Relaxed structures: P2/c InTaO4(010) on P42/nmc HfO2(001)

1 cell of InTaO4(010) on 2 of HfO2(001), with [001] along [110]; the film is strained by +4.4% and −2.5% in the plane and −1.2% along its normal. The learned potential PET-MAD placed the film on the substrate, for up to three pairs of terminations. DFT then relaxed up to 6 Å on each side of the interface, with the rest of the substrate held and the rest of the film rigid, and the same atoms of each slab alone.

The interface (14 Hf, 8 In, 60 O and 8 Ta atoms), relaxed in r2SCAN+rVV10:
90
Lattice="3.5642 3.5642 0 -3.5642 3.5642 0 0 0 53.76" pbc="T T F"
O -1.809 3.572 6.79
O 1.755 3.572 6.79
Hf 1.76 1.789 7.734
Hf 1.76 5.354 7.734
O -0.022 1.791 8.667
O -0.022 5.355 8.667
O -1.803 3.571 9.399
O 1.761 3.571 9.399
Hf -0.024 3.565 10.372
Hf 3.541 3.565 10.372
O -0.004 1.783 11.371
O -0.004 5.347 11.371
O -1.78 3.564 11.968
O 1.784 3.564 11.968
Hf -1.782 1.782 12.982
Hf 1.782 1.782 12.982
O 0 1.782 14.02
O 0 5.346 14.02
O -1.782 3.564 14.52
O 1.782 3.564 14.52
Hf 0 0 15.558
Hf 0 3.564 15.558
O 0 1.782 16.596
O 0 5.346 16.596
O -1.782 3.564 17.096
O 1.782 3.564 17.096
Hf -1.782 1.782 18.134
Hf 1.782 1.782 18.134
O 0.013 5.496 19.086
O -0.015 1.666 19.174
O -1.704 3.592 19.725
O 1.689 3.474 19.799
Hf 0.035 7.036 20.632
Hf -0.034 3.379 20.883
O 0.057 5.288 21.642
O -0.452 1.562 21.721
O -1.872 3.601 22.461
O 1.298 3.279 22.624
Hf 1.53 5.237 23.22
Hf 1.49 1.613 23.737
O -0.136 5.493 24.328
O -0.422 1.262 24.37
O -1.737 3.661 25.411
O 1.198 3.007 25.501
In 3.294 3.359 25.966
Ta -0.291 3.345 26.622
O -0.654 1.492 27.17
O 0.06 5.204 27.152
O -1.743 3.452 28.226
O 1.118 3.26 28.26
Ta 1.48 5.134 28.752
In 1.479 1.566 29.484
O -0.619 1.199 29.893
O 0.009 5.517 29.886
O 1.162 2.97 31.205
O -1.768 3.733 31.205
In 3.261 3.353 31.586
Ta -0.303 3.352 32.353
O -0.683 1.473 32.82
O 0.074 5.23 32.819
O 1.097 3.254 33.965
O -1.709 3.448 33.964
Ta 1.478 5.134 34.431
In 1.478 1.568 35.199
O -0.621 1.187 35.578
O 0.013 5.515 35.579
O 1.162 2.97 36.916
O -1.768 3.733 36.916
In 3.261 3.353 37.297
Ta -0.303 3.352 38.064
O -0.683 1.473 38.531
O 0.074 5.23 38.53
O 1.097 3.254 39.676
O -1.709 3.448 39.675
Ta 1.478 5.134 40.142
In 1.478 1.568 40.91
O -0.621 1.187 41.289
O 0.013 5.515 41.29
O 1.164 2.973 42.605
O -1.77 3.727 42.604
In 3.261 3.352 43.012
Ta -0.303 3.35 43.734
O -0.669 1.482 44.224
O 0.063 5.217 44.223
O 1.147 3.274 45.353
O -1.755 3.429 45.353
Ta 1.478 5.134 45.899
In 1.478 1.568 46.429
O -0.552 1.393 46.976
O -0.058 5.312 46.974

The strained slab of P2/c InTaO4(010) alone (8 In, 32 O and 8 Ta atoms), relaxed in r2SCAN+rVV10:
48
Lattice="3.5642 3.5642 0 -3.5642 3.5642 0 0 0 34.56" pbc="T T F"
O 1.241 3.166 6.543
O -1.823 3.525 6.543
In 3.273 3.345 7.084
Ta -0.291 3.345 7.618
O -0.62 1.484 8.176
O 0.037 5.206 8.176
O 1.128 3.26 9.293
O -1.71 3.43 9.293
Ta 1.491 5.127 9.789
In 1.492 1.563 10.512
O -0.605 1.185 10.918
O 0.024 5.505 10.919
O 1.176 2.964 12.237
O -1.754 3.727 12.237
In 3.275 3.347 12.618
Ta -0.289 3.346 13.385
O -0.669 1.467 13.852
O 0.088 5.224 13.851
O 1.111 3.248 14.997
O -1.695 3.442 14.996
Ta 1.492 5.128 15.463
In 1.492 1.562 16.231
O -0.607 1.181 16.61
O 0.027 5.509 16.611
O 1.176 2.964 17.948
O -1.754 3.727 17.948
In 3.275 3.347 18.328
Ta -0.289 3.346 19.096
O -0.669 1.467 19.563
O 0.088 5.224 19.562
O 1.111 3.248 20.708
O -1.695 3.442 20.707
Ta 1.492 5.128 21.174
In 1.492 1.562 21.942
O -0.607 1.181 22.321
O 0.027 5.509 22.322
O 1.178 2.967 23.637
O -1.756 3.721 23.636
In 3.275 3.346 24.044
Ta -0.289 3.344 24.766
O -0.655 1.476 25.256
O 0.077 5.211 25.255
O 1.161 3.268 26.385
O -1.741 3.423 26.386
Ta 1.492 5.128 26.931
In 1.492 1.562 27.461
O -0.538 1.387 28.008
O -0.044 5.306 28.006
